Relaxed structures from a DFT study of Co substituting for Si at the coincidence interface of B20 CoSi(001) with two sheets of graphene

They can include metastable forms and reference structures, such as a clean host or a free molecule. Learned potentials proposed many of the starting structures, and made any amorphous part.

A periodic cell (C60Co48Si48), relaxed in r2SCAN+rVV10 with the first 46 atoms held:
156
Lattice="8.7486 0 0 0 8.7486 0 1.9064 1.4703 21.3063" pbc="T T T"
C 3.593 1.201 15.536
C 2.238 1.596 15.544
C 1.842 2.95 15.548
C 3.99 8.596 15.549
C 5.925 1.786 15.564
C 4.571 2.179 15.555
C 8.259 2.369 15.584
C 6.903 2.764 15.576
C 9.238 3.348 15.565
C 4.177 3.535 15.566
C 2.821 3.928 15.556
C 6.508 4.119 15.555
C 5.155 4.514 15.559
C 8.843 4.702 15.559
C 7.488 5.097 15.554
C 2.426 5.284 15.564
C 9.821 5.679 15.573
C 4.761 5.868 15.554
C 3.407 6.262 15.568
C 7.092 6.451 15.572
C 5.738 6.847 15.556
C 9.427 7.034 15.595
C 8.072 7.43 15.605
C 3.01 7.617 15.573
C 1.655 8.012 15.579
C 5.343 8.201 15.555
C 7.677 8.786 15.586
C 6.32 9.18 15.57
C 10.008 9.366 15.568
C 8.655 9.762 15.577
Co 3.533 2.921 18.769
Co 7.903 2.899 18.754
Si 2.714 5.113 18.761
Si 7.092 5.099 18.757
Co 3.523 7.294 18.759
Co 7.903 7.28 18.751
Si 2.715 9.491 18.763
Si 7.088 9.472 18.757
Si 5.713 2.848 19.347
Si 10.085 2.848 19.347
Si 5.711 7.226 19.334
Si 10.083 7.224 19.342
Co 4.876 5.074 19.565
Co 9.248 5.068 19.566
Co 4.873 9.445 19.571
Co 9.249 9.444 19.57
Co 3.856 0.488 0.421
Co 8.23 0.488 0.422
Si 2.976 2.717 0.366
Si 7.35 2.716 0.368
Co 3.857 4.863 0.42
Co 8.23 4.863 0.42
Si 2.977 7.09 0.368
Si 7.35 7.089 0.368
Co 1.657 1.4 1.707
Co 6.031 1.398 1.706
Co 1.656 5.773 1.707
Co 6.03 5.772 1.705
Si 0.789 3.544 1.754
Si 5.163 3.543 1.752
Si 0.789 7.918 1.754
Si 5.163 7.916 1.753
Si 3.797 1.354 2.562
Si 8.172 1.354 2.562
Co 2.928 3.589 2.611
Co 7.301 3.589 2.611
Si 3.798 5.728 2.562
Si 8.172 5.728 2.562
Co 2.928 7.963 2.611
Co 7.301 7.963 2.611
Si 1.61 0.535 3.94
Si 5.984 0.535 3.939
Co 0.741 2.675 3.891
Co 5.114 2.675 3.89
Si 1.611 4.91 3.94
Si 5.984 4.91 3.94
Co 0.74 7.049 3.891
Co 5.114 7.049 3.89
Si 2.976 2.722 4.749
Si 7.351 2.72 4.748
Si 2.977 7.095 4.749
Si 7.351 7.094 4.748
Co 3.843 0.491 4.796
Co 8.218 0.49 4.794
Co 3.844 4.866 4.797
Co 8.218 4.864 4.795
Co 1.669 1.401 6.081
Co 6.042 1.401 6.08
Si 0.79 3.548 6.135
Si 5.163 3.549 6.134
Co 1.67 5.776 6.082
Co 6.043 5.776 6.081
Si 0.789 7.922 6.135
Si 5.162 7.922 6.134
Si 3.803 1.346 6.946
Si 8.177 1.341 6.944
Si 8.18 5.716 6.945
Co 2.923 3.578 6.953
Co 7.296 3.575 6.951
Si 3.804 5.718 6.95
Co 7.295 7.946 6.952
Co 2.923 7.951 6.954
Co 0.781 2.66 8.239
Co 5.156 2.667 8.242
Co 0.782 7.038 8.242
Co 5.153 7.04 8.243
Si 1.624 4.884 8.472
Si 5.994 4.885 8.472
Si 1.617 9.258 8.465
Si 5.989 9.261 8.457
Si 7.373 2.624 9.044
Co 8.192 4.816 9.041
Si 7.369 6.992 9.046
Co 3.809 9.207 9.048
Co 8.179 9.189 9.041
Si 2.997 2.635 9.051
Co 3.812 4.828 9.059
Si 2.996 7.008 9.054
C 3.551 1.117 12.239
C 3.155 2.472 12.242
C 1.8 2.868 12.245
C 5.488 3.055 12.249
C 4.135 3.449 12.232
C 1.405 4.222 12.237
C 8.8 4.618 12.24
C 3.738 4.805 12.215
C 2.382 5.2 12.23
C 4.718 5.784 12.245
C 1.987 6.554 12.249
C 4.906 9.47 12.238
C 7.238 1.307 12.268
C 5.884 1.701 12.252
C 9.571 1.89 12.262
C 8.217 2.285 12.276
C 7.82 3.639 12.262
C 6.465 4.034 12.263
C 6.071 5.388 12.263
C 8.404 5.973 12.254
C 7.049 6.367 12.268
C 9.383 6.95 12.255
C 4.322 7.137 12.264
C 2.968 7.532 12.258
C 6.654 7.721 12.263
C 5.3 8.115 12.259
C 8.988 8.305 12.256
C 7.633 8.7 12.256
C 2.571 8.887 12.254
C 1.218 9.284 12.26
Si 3.523 2.019 20.865
Si 7.897 2.015 20.861
Co 2.642 4.162 20.856
Co 7.017 4.157 20.855
Si 3.524 6.395 20.861
Si 7.897 6.39 20.858
Co 2.641 8.535 20.856
Co 7.016 8.529 20.854

A periodic cell (C60Co49Si47, net moment 4.2 μB), relaxed in r2SCAN+rVV10 with the first 46 atoms held:
156
Lattice="8.7486 0 0 0 8.7486 0 1.9064 1.4703 21.3063" pbc="T T T"
C 3.593 1.201 15.536
C 2.238 1.596 15.544
C 1.842 2.95 15.548
C 3.99 8.596 15.549
C 5.925 1.786 15.564
C 4.571 2.179 15.555
C 8.259 2.369 15.584
C 6.903 2.764 15.576
C 9.238 3.348 15.565
C 4.177 3.535 15.566
C 2.821 3.928 15.556
C 6.508 4.119 15.555
C 5.155 4.514 15.559
C 8.843 4.702 15.559
C 7.488 5.097 15.554
C 2.426 5.284 15.564
C 9.821 5.679 15.573
C 4.761 5.868 15.554
C 3.407 6.262 15.568
C 7.092 6.451 15.572
C 5.738 6.847 15.556
C 9.427 7.034 15.595
C 8.072 7.43 15.605
C 3.01 7.617 15.573
C 1.655 8.012 15.579
C 5.343 8.201 15.555
C 7.677 8.786 15.586
C 6.32 9.18 15.57
C 10.008 9.366 15.568
C 8.655 9.762 15.577
Co 3.533 2.921 18.769
Co 7.903 2.899 18.754
Si 2.714 5.113 18.761
Si 7.092 5.099 18.757
Co 3.523 7.294 18.759
Co 7.903 7.28 18.751
Si 2.715 9.491 18.763
Si 7.088 9.472 18.757
Si 5.713 2.848 19.347
Si 10.085 2.848 19.347
Si 5.711 7.226 19.334
Si 10.083 7.224 19.342
Co 4.876 5.074 19.565
Co 9.248 5.068 19.566
Co 4.873 9.445 19.571
Co 9.249 9.444 19.57
Co 3.854 0.468 0.436
Co 8.229 0.468 0.436
Si 2.966 2.707 0.375
Si 7.341 2.707 0.377
Co 3.855 4.841 0.435
Co 8.229 4.842 0.434
Si 2.967 7.08 0.376
Si 7.342 7.08 0.376
Co 1.659 1.389 1.719
Co 6.032 1.389 1.718
Co 1.659 5.762 1.717
Co 6.032 5.765 1.717
Si 0.79 3.532 1.775
Si 5.164 3.534 1.772
Si 0.792 7.907 1.774
Si 5.163 7.907 1.774
Si 3.797 1.343 2.579
Si 8.174 1.346 2.575
Co 2.926 3.578 2.628
Co 7.302 3.583 2.629
Si 3.798 5.72 2.578
Si 8.176 5.719 2.573
Co 2.926 7.955 2.628
Co 7.304 7.957 2.629
Si 5.979 0.522 3.948
Co 0.741 2.653 3.913
Co 5.11 2.665 3.901
Co 0.742 7.033 3.908
Co 5.112 7.043 3.905
Si 1.619 0.524 3.962
Si 1.615 4.896 3.953
Si 5.982 4.903 3.952
Co 3.844 0.477 4.821
Co 8.23 0.485 4.826
Si 2.982 2.709 4.77
Si 7.354 2.719 4.759
Co 3.841 4.858 4.813
Co 8.229 4.858 4.814
Si 2.984 7.087 4.766
Si 7.353 7.082 4.753
Co 1.674 1.405 6.11
Co 6.04 1.41 6.056
Si 5.153 3.551 6.145
Co 1.67 5.775 6.091
Co 6.046 5.778 6.082
Si 0.777 3.536 6.16
Si 0.791 7.909 6.152
Si 5.167 7.936 6.19
Co 7.324 7.926 6.934
Si 3.836 1.318 6.991
Si 8.124 1.343 6.987
Co 2.909 3.576 6.981
Co 7.277 3.585 6.959
Si 3.8 5.715 6.966
Si 8.171 5.706 6.963
Co 2.905 7.943 6.985
Co 0.746 2.642 8.254
Co 5.117 2.687 8.262
Co 0.757 7.011 8.258
Co 5.119 6.997 8.256
Si 1.627 4.866 8.536
Si 6.002 4.877 8.537
Si 1.625 9.244 8.496
Co 6.059 9.267 8.454
Si 2.958 2.648 9.106
Si 7.329 2.639 9.095
Co 3.807 4.811 9.11
Co 8.188 4.806 9.087
Si 2.969 7.002 9.11
Si 7.325 7.006 9.07
Co 3.774 9.189 9.109
Co 8.217 9.165 9.135
C 3.547 1.134 12.283
C 7.234 1.323 12.314
C 5.88 1.718 12.3
C 9.567 1.907 12.296
C 8.214 2.302 12.314
C 3.152 2.489 12.281
C 1.797 2.885 12.278
C 5.485 3.072 12.294
C 4.131 3.466 12.276
C 7.817 3.656 12.299
C 6.462 4.051 12.302
C 1.402 4.239 12.269
C 8.796 4.635 12.273
C 3.735 4.821 12.256
C 2.379 5.217 12.266
C 6.067 5.405 12.295
C 4.715 5.801 12.281
C 8.401 5.99 12.284
C 7.045 6.384 12.297
C 1.984 6.571 12.285
C 9.379 6.967 12.289
C 4.319 7.155 12.301
C 2.964 7.549 12.299
C 6.65 7.738 12.302
C 5.297 8.132 12.299
C 8.984 8.322 12.295
C 7.629 8.717 12.302
C 2.568 8.904 12.295
C 1.215 9.301 12.296
C 4.903 9.487 12.285
Si 3.52 2.003 20.88
Si 7.894 1.999 20.877
Co 7.007 4.15 20.868
Co 2.631 4.154 20.87
Si 3.52 6.378 20.875
Si 7.894 6.375 20.873
Co 2.631 8.527 20.87
Co 7.006 8.523 20.868

A periodic cell (C60Co49Si47, net moment 4.2 μB), relaxed in r2SCAN+rVV10 with the first 46 atoms held:
156
Lattice="8.7486 0 0 0 8.7486 0 1.9064 1.4703 21.3063" pbc="T T T"
C 3.593 1.201 15.536
C 2.238 1.596 15.544
C 1.842 2.95 15.548
C 3.99 8.596 15.549
C 5.925 1.786 15.564
C 4.571 2.179 15.555
C 8.259 2.369 15.584
C 6.903 2.764 15.576
C 9.238 3.348 15.565
C 4.177 3.535 15.566
C 2.821 3.928 15.556
C 6.508 4.119 15.555
C 5.155 4.514 15.559
C 8.843 4.702 15.559
C 7.488 5.097 15.554
C 2.426 5.284 15.564
C 9.821 5.679 15.573
C 4.761 5.868 15.554
C 3.407 6.262 15.568
C 7.092 6.451 15.572
C 5.738 6.847 15.556
C 9.427 7.034 15.595
C 8.072 7.43 15.605
C 3.01 7.617 15.573
C 1.655 8.012 15.579
C 5.343 8.201 15.555
C 7.677 8.786 15.586
C 6.32 9.18 15.57
C 10.008 9.366 15.568
C 8.655 9.762 15.577
Co 3.533 2.921 18.769
Co 7.903 2.899 18.754
Si 2.714 5.113 18.761
Si 7.092 5.099 18.757
Co 3.523 7.294 18.759
Co 7.903 7.28 18.751
Si 2.715 9.491 18.763
Si 7.088 9.472 18.757
Si 5.713 2.848 19.347
Si 10.085 2.848 19.347
Si 5.711 7.226 19.334
Si 10.083 7.224 19.342
Co 4.876 5.074 19.565
Co 9.248 5.068 19.566
Co 4.873 9.445 19.571
Co 9.249 9.444 19.57
Co 3.855 0.467 0.435
Co 8.227 0.468 0.438
Si 2.966 2.707 0.374
Si 7.34 2.706 0.376
Co 3.855 4.841 0.433
Co 8.227 4.843 0.435
Si 2.966 7.08 0.376
Si 7.34 7.079 0.377
Co 1.657 1.392 1.719
Co 6.032 1.387 1.717
Co 1.657 5.764 1.718
Co 6.031 5.762 1.716
Si 0.788 3.534 1.773
Si 5.165 3.533 1.772
Si 0.789 7.909 1.773
Si 5.163 7.904 1.774
Si 3.8 1.345 2.573
Si 8.171 1.345 2.579
Co 2.929 3.583 2.628
Co 7.299 3.581 2.628
Si 3.798 5.72 2.573
Si 8.17 5.717 2.578
Co 2.928 7.957 2.629
Co 7.298 7.951 2.629
Co 0.736 2.669 3.905
Co 5.114 2.659 3.907
Si 1.603 4.896 3.947
Co 0.734 7.039 3.901
Co 5.113 7.026 3.913
Si 1.607 0.528 3.951
Si 5.987 0.521 3.953
Si 5.991 4.899 3.962
Co 3.853 0.484 4.813
Co 8.214 0.482 4.811
Si 2.976 2.709 4.752
Si 7.356 2.712 4.765
Co 3.854 4.861 4.827
Co 8.216 4.85 4.819
Si 2.978 7.094 4.759
Si 7.355 7.081 4.77
Co 1.67 1.403 6.08
Co 6.04 1.4 6.09
Co 1.666 5.783 6.058
Co 6.045 5.779 6.111
Si 0.778 7.924 6.144
Si 5.162 3.535 6.151
Si 0.79 3.561 6.189
Si 5.149 7.91 6.159
Co 2.947 3.557 6.934
Si 3.794 1.336 6.961
Si 8.171 1.338 6.959
Co 7.275 3.566 6.982
Si 3.749 5.72 6.993
Si 8.209 5.687 6.99
Co 7.282 7.944 6.978
Co 2.903 7.961 6.961
Co 0.743 2.618 8.252
Co 5.128 2.642 8.258
Co 5.118 7.022 8.256
Co 0.743 7.058 8.26
Co 1.694 4.895 8.459
Si 6 4.871 8.503
Si 5.992 9.242 8.522
Si 1.623 9.251 8.527
Si 2.949 2.647 9.071
Si 7.344 2.617 9.102
Co 8.157 4.795 9.099
Si 2.953 7.025 9.104
Si 7.332 7.004 9.1
Co 3.805 9.197 9.09
Co 8.174 9.172 9.09
Co 3.847 4.807 9.156
C 3.563 1.141 12.278
C 7.251 1.331 12.31
C 5.897 1.726 12.29
C 9.584 1.914 12.305
C 8.23 2.31 12.32
C 3.168 2.496 12.283
C 1.813 2.892 12.29
C 5.501 3.079 12.291
C 4.147 3.474 12.277
C 7.833 3.663 12.307
C 6.478 4.059 12.306
C 1.418 4.247 12.287
C 8.813 4.642 12.289
C 3.751 4.829 12.266
C 2.395 5.224 12.284
C 6.084 5.412 12.3
C 4.731 5.809 12.286
C 8.418 5.997 12.296
C 7.062 6.391 12.303
C 2.001 6.579 12.3
C 9.396 6.975 12.3
C 4.335 7.162 12.302
C 2.98 7.557 12.304
C 6.667 7.745 12.299
C 5.313 8.14 12.293
C 9.001 8.329 12.3
C 7.646 8.725 12.3
C 2.584 8.912 12.298
C 1.231 9.308 12.302
C 4.919 9.494 12.274
Si 3.519 2.004 20.88
Si 7.894 1.998 20.876
Co 7.007 4.149 20.868
Co 2.631 4.155 20.87
Si 3.52 6.379 20.875
Si 7.894 6.375 20.872
Co 2.631 8.528 20.87
Co 7.005 8.522 20.868

A periodic cell (C60Co49Si47, net moment 5.1 μB), relaxed in r2SCAN+rVV10 with the first 46 atoms held:
156
Lattice="8.7486 0 0 0 8.7486 0 1.9064 1.4703 21.3063" pbc="T T T"
C 3.593 1.201 15.536
C 2.238 1.596 15.544
C 1.842 2.95 15.548
C 3.99 8.596 15.549
C 5.925 1.786 15.564
C 4.571 2.179 15.555
C 8.259 2.369 15.584
C 6.903 2.764 15.576
C 9.238 3.348 15.565
C 4.177 3.535 15.566
C 2.821 3.928 15.556
C 6.508 4.119 15.555
C 5.155 4.514 15.559
C 8.843 4.702 15.559
C 7.488 5.097 15.554
C 2.426 5.284 15.564
C 9.821 5.679 15.573
C 4.761 5.868 15.554
C 3.407 6.262 15.568
C 7.092 6.451 15.572
C 5.738 6.847 15.556
C 9.427 7.034 15.595
C 8.072 7.43 15.605
C 3.01 7.617 15.573
C 1.655 8.012 15.579
C 5.343 8.201 15.555
C 7.677 8.786 15.586
C 6.32 9.18 15.57
C 10.008 9.366 15.568
C 8.655 9.762 15.577
Co 3.533 2.921 18.769
Co 7.903 2.899 18.754
Si 2.714 5.113 18.761
Si 7.092 5.099 18.757
Co 3.523 7.294 18.759
Co 7.903 7.28 18.751
Si 2.715 9.491 18.763
Si 7.088 9.472 18.757
Si 5.713 2.848 19.347
Si 10.085 2.848 19.347
Si 5.711 7.226 19.334
Si 10.083 7.224 19.342
Co 4.876 5.074 19.565
Co 9.248 5.068 19.566
Co 4.873 9.445 19.571
Co 9.249 9.444 19.57
Co 3.855 0.469 0.439
Co 8.229 0.467 0.439
Si 2.967 2.706 0.377
Si 7.341 2.707 0.378
Co 3.855 4.84 0.438
Co 8.229 4.842 0.437
Si 2.967 7.081 0.379
Si 7.342 7.08 0.378
Co 1.658 1.391 1.724
Co 6.032 1.388 1.72
Co 1.659 5.762 1.722
Co 6.033 5.763 1.72
Si 0.79 3.533 1.779
Si 5.164 3.531 1.777
Si 0.792 7.908 1.778
Si 5.164 7.907 1.776
Si 3.798 1.344 2.586
Si 8.172 1.346 2.578
Co 2.926 3.58 2.635
Co 7.303 3.579 2.63
Si 3.8 5.72 2.579
Si 8.175 5.719 2.58
Co 2.93 7.955 2.632
Co 7.302 7.959 2.632
Co 0.738 2.655 3.914
Co 5.116 2.659 3.913
Co 0.741 7.04 3.913
Co 5.115 7.037 3.91
Si 1.62 0.526 3.965
Si 5.978 0.523 3.959
Si 1.614 4.9 3.961
Si 5.986 4.896 3.952
Co 3.844 0.493 4.84
Co 8.223 0.476 4.837
Si 2.986 2.715 4.778
Si 7.349 2.715 4.769
Co 3.854 4.856 4.819
Co 8.221 4.854 4.824
Si 2.982 7.091 4.766
Si 7.355 7.085 4.758
Co 1.676 1.412 6.103
Co 6.06 1.391 6.102
Co 1.677 5.773 6.101
Co 6.058 5.78 6.086
Si 0.787 3.54 6.16
Si 5.16 3.529 6.156
Si 0.799 7.914 6.167
Si 5.161 7.928 6.157
Si 8.176 1.334 6.975
Co 2.928 3.581 6.999
Co 7.281 3.581 6.964
Si 3.814 5.724 6.956
Si 8.191 5.703 6.977
Co 2.924 7.945 6.971
Co 7.294 7.943 6.968
Si 3.764 1.364 7.059
Co 5.177 7.013 8.243
Co 0.744 2.631 8.256
Co 5.176 2.661 8.269
Co 0.798 7.012 8.266
Si 1.66 4.856 8.524
Si 6.041 4.884 8.511
Si 6.028 9.247 8.524
Si 1.671 9.258 8.546
Si 7.362 2.619 9.098
Co 3.865 4.821 9.089
Co 8.216 4.79 9.099
Si 3.018 7.007 9.089
Si 7.394 6.997 9.107
Co 3.874 9.126 9.123
Co 8.212 9.165 9.084
Co 2.921 2.627 9.202
C 3.517 1.124 12.21
C 3.121 2.481 12.176
C 1.765 2.877 12.21
C 5.455 3.064 12.244
C 4.102 3.459 12.191
C 1.371 4.232 12.231
C 3.704 4.815 12.209
C 2.348 5.21 12.235
C 4.873 9.478 12.234
C 7.204 1.315 12.305
C 5.85 1.711 12.259
C 9.537 1.899 12.269
C 8.183 2.294 12.303
C 7.786 3.648 12.287
C 6.431 4.043 12.283
C 8.766 4.628 12.264
C 6.037 5.396 12.285
C 4.684 5.794 12.261
C 8.37 5.982 12.292
C 7.015 6.376 12.304
C 1.953 6.563 12.279
C 9.349 6.96 12.298
C 4.288 7.146 12.286
C 2.934 7.541 12.286
C 6.62 7.73 12.303
C 5.267 8.124 12.28
C 8.954 8.314 12.305
C 7.599 8.71 12.308
C 2.537 8.896 12.267
C 1.185 9.293 12.282
Si 3.521 2.004 20.882
Si 7.893 1.999 20.878
Co 7.007 4.149 20.869
Co 2.632 4.154 20.872
Si 3.521 6.379 20.877
Si 7.894 6.375 20.874
Co 2.632 8.528 20.872
Co 7.006 8.522 20.869

A periodic cell (C60Co49Si47, net moment 2.7 μB), relaxed in r2SCAN+rVV10 with the first 46 atoms held:
156
Lattice="8.7486 0 0 0 8.7486 0 1.9064 1.4703 21.3063" pbc="T T T"
C 3.593 1.201 15.536
C 2.238 1.596 15.544
C 1.842 2.95 15.548
C 3.99 8.596 15.549
C 5.925 1.786 15.564
C 4.571 2.179 15.555
C 8.259 2.369 15.584
C 6.903 2.764 15.576
C 9.238 3.348 15.565
C 4.177 3.535 15.566
C 2.821 3.928 15.556
C 6.508 4.119 15.555
C 5.155 4.514 15.559
C 8.843 4.702 15.559
C 7.488 5.097 15.554
C 2.426 5.284 15.564
C 9.821 5.679 15.573
C 4.761 5.868 15.554
C 3.407 6.262 15.568
C 7.092 6.451 15.572
C 5.738 6.847 15.556
C 9.427 7.034 15.595
C 8.072 7.43 15.605
C 3.01 7.617 15.573
C 1.655 8.012 15.579
C 5.343 8.201 15.555
C 7.677 8.786 15.586
C 6.32 9.18 15.57
C 10.008 9.366 15.568
C 8.655 9.762 15.577
Co 3.533 2.921 18.769
Co 7.903 2.899 18.754
Si 2.714 5.113 18.761
Si 7.092 5.099 18.757
Co 3.523 7.294 18.759
Co 7.903 7.28 18.751
Si 2.715 9.491 18.763
Si 7.088 9.472 18.757
Si 5.713 2.848 19.347
Si 10.085 2.848 19.347
Si 5.711 7.226 19.334
Si 10.083 7.224 19.342
Co 4.876 5.074 19.565
Co 9.248 5.068 19.566
Co 4.873 9.445 19.571
Co 9.249 9.444 19.57
Co 3.855 0.468 0.438
Co 8.228 0.468 0.44
Si 2.967 2.707 0.377
Si 7.341 2.706 0.38
Co 3.856 4.841 0.436
Co 8.229 4.842 0.437
Si 2.967 7.08 0.378
Si 7.341 7.08 0.379
Co 1.657 1.39 1.722
Co 6.032 1.389 1.722
Co 1.657 5.763 1.72
Co 6.032 5.763 1.719
Si 0.789 3.533 1.778
Si 5.164 3.532 1.777
Si 0.79 7.907 1.777
Si 5.164 7.907 1.777
Si 3.798 1.343 2.582
Si 8.173 1.344 2.586
Co 2.927 3.578 2.631
Co 7.301 3.579 2.634
Si 3.799 5.718 2.58
Si 8.173 5.718 2.58
Co 2.926 7.953 2.63
Co 7.302 7.957 2.634
Co 0.74 2.659 3.913
Co 5.116 2.661 3.911
Co 0.739 7.036 3.911
Co 5.116 7.037 3.908
Si 1.608 0.524 3.961
Si 5.989 0.527 3.965
Si 1.612 4.896 3.957
Si 5.985 4.898 3.956
Co 3.843 0.476 4.816
Co 8.223 0.49 4.836
Si 2.978 2.708 4.767
Si 7.355 2.711 4.776
Co 3.847 4.851 4.816
Co 8.223 4.854 4.816
Si 2.978 7.082 4.761
Si 7.353 7.092 4.765
Co 1.666 1.404 6.104
Co 6.043 1.405 6.107
Co 1.674 5.773 6.095
Co 6.042 5.775 6.093
Si 0.779 3.531 6.17
Si 5.162 3.54 6.161
Si 0.781 7.919 6.163
Si 5.158 7.915 6.158
Si 8.177 5.722 6.944
Si 3.789 1.324 6.962
Si 8.135 1.36 7.043
Co 2.914 3.572 6.979
Co 7.309 3.584 6.97
Si 3.807 5.708 6.968
Co 2.913 7.932 6.975
Co 7.289 7.937 6.971
Co 5.079 2.621 8.244
Co 0.779 2.645 8.284
Co 0.782 6.993 8.252
Co 5.159 7.006 8.257
Si 6.019 4.83 8.489
Si 1.664 4.865 8.53
Si 1.639 9.231 8.514
Si 6.014 9.244 8.523
Si 2.967 2.623 9.105
Co 3.837 4.797 9.11
Co 8.239 4.808 9.068
Si 3.009 7.002 9.103
Si 7.361 6.974 9.084
Co 8.228 9.1 9.121
Co 3.819 9.17 9.101
Co 7.262 2.547 9.158
C 8.179 2.282 12.249
C 7.782 3.636 12.236
C 1.368 4.219 12.248
C 8.762 4.616 12.234
C 3.512 1.114 12.276
C 7.199 1.303 12.265
C 5.845 1.698 12.267
C 9.533 1.887 12.26
C 3.117 2.469 12.271
C 1.763 2.865 12.257
C 5.449 3.052 12.264
C 4.097 3.447 12.264
C 6.427 4.032 12.255
C 3.7 4.802 12.252
C 2.344 5.197 12.261
C 6.033 5.385 12.269
C 4.68 5.782 12.273
C 8.367 5.971 12.261
C 7.011 6.364 12.276
C 1.95 6.551 12.282
C 9.345 6.948 12.278
C 4.284 7.135 12.3
C 2.929 7.53 12.301
C 6.615 7.718 12.285
C 5.262 8.112 12.288
C 8.95 8.302 12.276
C 7.594 8.697 12.274
C 2.533 8.884 12.292
C 1.18 9.281 12.278
C 4.867 9.467 12.271
Si 3.52 2.003 20.882
Si 7.894 1.999 20.879
Co 7.008 4.149 20.869
Co 2.631 4.155 20.872
Si 3.52 6.379 20.877
Si 7.894 6.375 20.874
Co 2.631 8.527 20.871
Co 7.006 8.523 20.869

A slab (C60Co49Si47, net moment 3.1 μB), relaxed in r2SCAN+rVV10 with the first 46 atoms held:
156
Lattice="8.7486 0 0 0 8.7486 0 0 0 31.25" pbc="T T F"
C 6.32 0.431 9.846
C 1.259 0.617 9.844
C 3.593 1.201 9.812
C 2.238 1.596 9.82
C 5.925 1.786 9.84
C 4.571 2.179 9.831
C 1.842 2.95 9.824
C 0.489 3.348 9.842
C 4.177 3.535 9.842
C 2.821 3.928 9.833
C 6.508 4.119 9.832
C 5.155 4.514 9.836
C 0.094 4.702 9.836
C 7.488 5.097 9.831
C 2.426 5.284 9.84
C 1.072 5.679 9.85
C 4.761 5.868 9.831
C 3.407 6.262 9.844
C 7.092 6.451 9.848
C 5.738 6.847 9.833
C 3.01 7.617 9.849
C 5.343 8.201 9.832
C 3.99 8.596 9.825
C 7.677 0.037 9.863
C 8.655 1.013 9.854
C 8.259 2.369 9.861
C 6.903 2.764 9.853
C 0.678 7.034 9.872
C 8.072 7.43 9.881
C 1.655 8.012 9.856
Si 2.715 0.742 13.039
Si 7.088 0.723 13.034
Co 3.533 2.921 13.045
Co 7.903 2.899 13.03
Si 2.714 5.113 13.038
Si 7.092 5.099 13.033
Co 3.523 7.294 13.036
Co 7.903 7.28 13.028
Si 1.336 2.848 13.624
Si 5.713 2.848 13.624
Si 1.334 7.224 13.619
Si 5.711 7.226 13.61
Co 0.5 0.695 13.847
Co 4.873 0.696 13.848
Co 0.499 5.068 13.842
Co 4.876 5.074 13.842
C 2.592 0.174 6.482
C 1.237 0.57 6.485
C 4.925 0.758 6.481
C 3.57 1.153 6.479
C 7.258 1.341 6.486
C 5.903 1.736 6.483
C 0.842 1.924 6.484
C 8.236 2.319 6.486
C 3.175 2.507 6.479
C 1.821 2.902 6.481
C 5.508 3.091 6.482
C 4.154 3.486 6.48
C 7.841 3.674 6.485
C 6.487 4.069 6.484
C 1.425 4.257 6.483
C 0.071 4.652 6.485
C 3.758 4.84 6.481
C 2.404 5.235 6.483
C 6.091 5.424 6.484
C 4.737 5.819 6.482
C 8.424 6.007 6.487
C 7.07 6.402 6.486
C 2.009 6.59 6.486
C 0.654 6.985 6.488
C 4.342 7.173 6.483
C 2.987 7.568 6.484
C 6.675 7.756 6.486
C 5.32 8.152 6.483
C 0.259 8.34 6.489
C 7.653 8.735 6.488
Co 7.007 4.149 15.148
Co 7.005 8.523 15.148
Si 3.52 2.003 15.161
Si 7.894 1.998 15.158
Co 2.631 4.155 15.151
Si 3.52 6.379 15.157
Si 7.894 6.374 15.153
Co 2.63 8.528 15.15
Co 1.384 1.938 16.028
Co 5.76 1.937 16.027
Si 0.498 4.178 15.965
Si 4.873 4.178 15.963
Co 1.385 6.312 16.026
Co 5.761 6.311 16.024
Si 0.499 8.552 15.965
Si 4.873 8.551 15.965
Co 3.567 2.861 17.311
Co 7.942 2.857 17.31
Co 3.566 7.235 17.31
Co 7.942 7.232 17.306
Si 2.697 0.629 17.368
Si 7.073 0.628 17.365
Si 2.697 5.005 17.364
Si 7.072 5.002 17.363
Co 0.462 0.679 18.226
Co 4.834 0.677 18.223
Si 1.33 2.812 18.174
Si 5.705 2.813 18.172
Co 0.46 5.051 18.224
Co 4.835 5.053 18.221
Si 1.332 7.191 18.173
Si 5.706 7.189 18.169
Si 3.515 1.994 19.549
Co 2.634 4.136 19.495
Co 7.021 4.128 19.5
Si 7.892 6.368 19.548
Co 2.64 8.512 19.508
Co 7.021 8.504 19.497
Si 7.893 1.992 19.558
Si 3.517 6.373 19.55
Co 1.38 1.941 20.429
Co 5.756 1.96 20.415
Si 0.507 4.178 20.368
Si 4.887 4.187 20.358
Co 1.371 6.326 20.412
Co 5.754 6.319 20.41
Si 0.511 8.56 20.37
Si 4.889 8.556 20.361
Co 3.558 2.902 21.66
Co 7.949 2.869 21.705
Co 3.567 7.246 21.685
Co 7.95 7.244 21.686
Si 7.061 0.628 21.752
Si 2.7 0.662 21.816
Si 2.674 5.026 21.756
Si 7.054 5.002 21.758
Co 4.864 0.621 22.546
Co 0.431 0.666 22.599
Si 1.348 2.804 22.593
Si 5.646 2.797 22.598
Co 0.432 5.03 22.581
Co 4.805 5.048 22.574
Si 1.314 7.178 22.571
Si 5.702 7.182 22.561
Co 7.034 4.108 23.853
Co 2.656 4.151 23.877
Co 2.631 8.454 23.868
Co 7.047 8.479 23.863
Co 3.555 1.988 24.004
Si 7.911 1.97 24.116
Si 7.911 6.334 24.119
Si 3.546 6.35 24.146
Co 1.339 1.891 24.716
Co 5.769 1.892 24.727
Si 4.888 4.107 24.747
Co 1.345 6.28 24.698
Co 5.726 6.285 24.687
Si 4.87 8.497 24.707
Si 0.506 4.131 24.767
Si 0.497 8.449 24.761
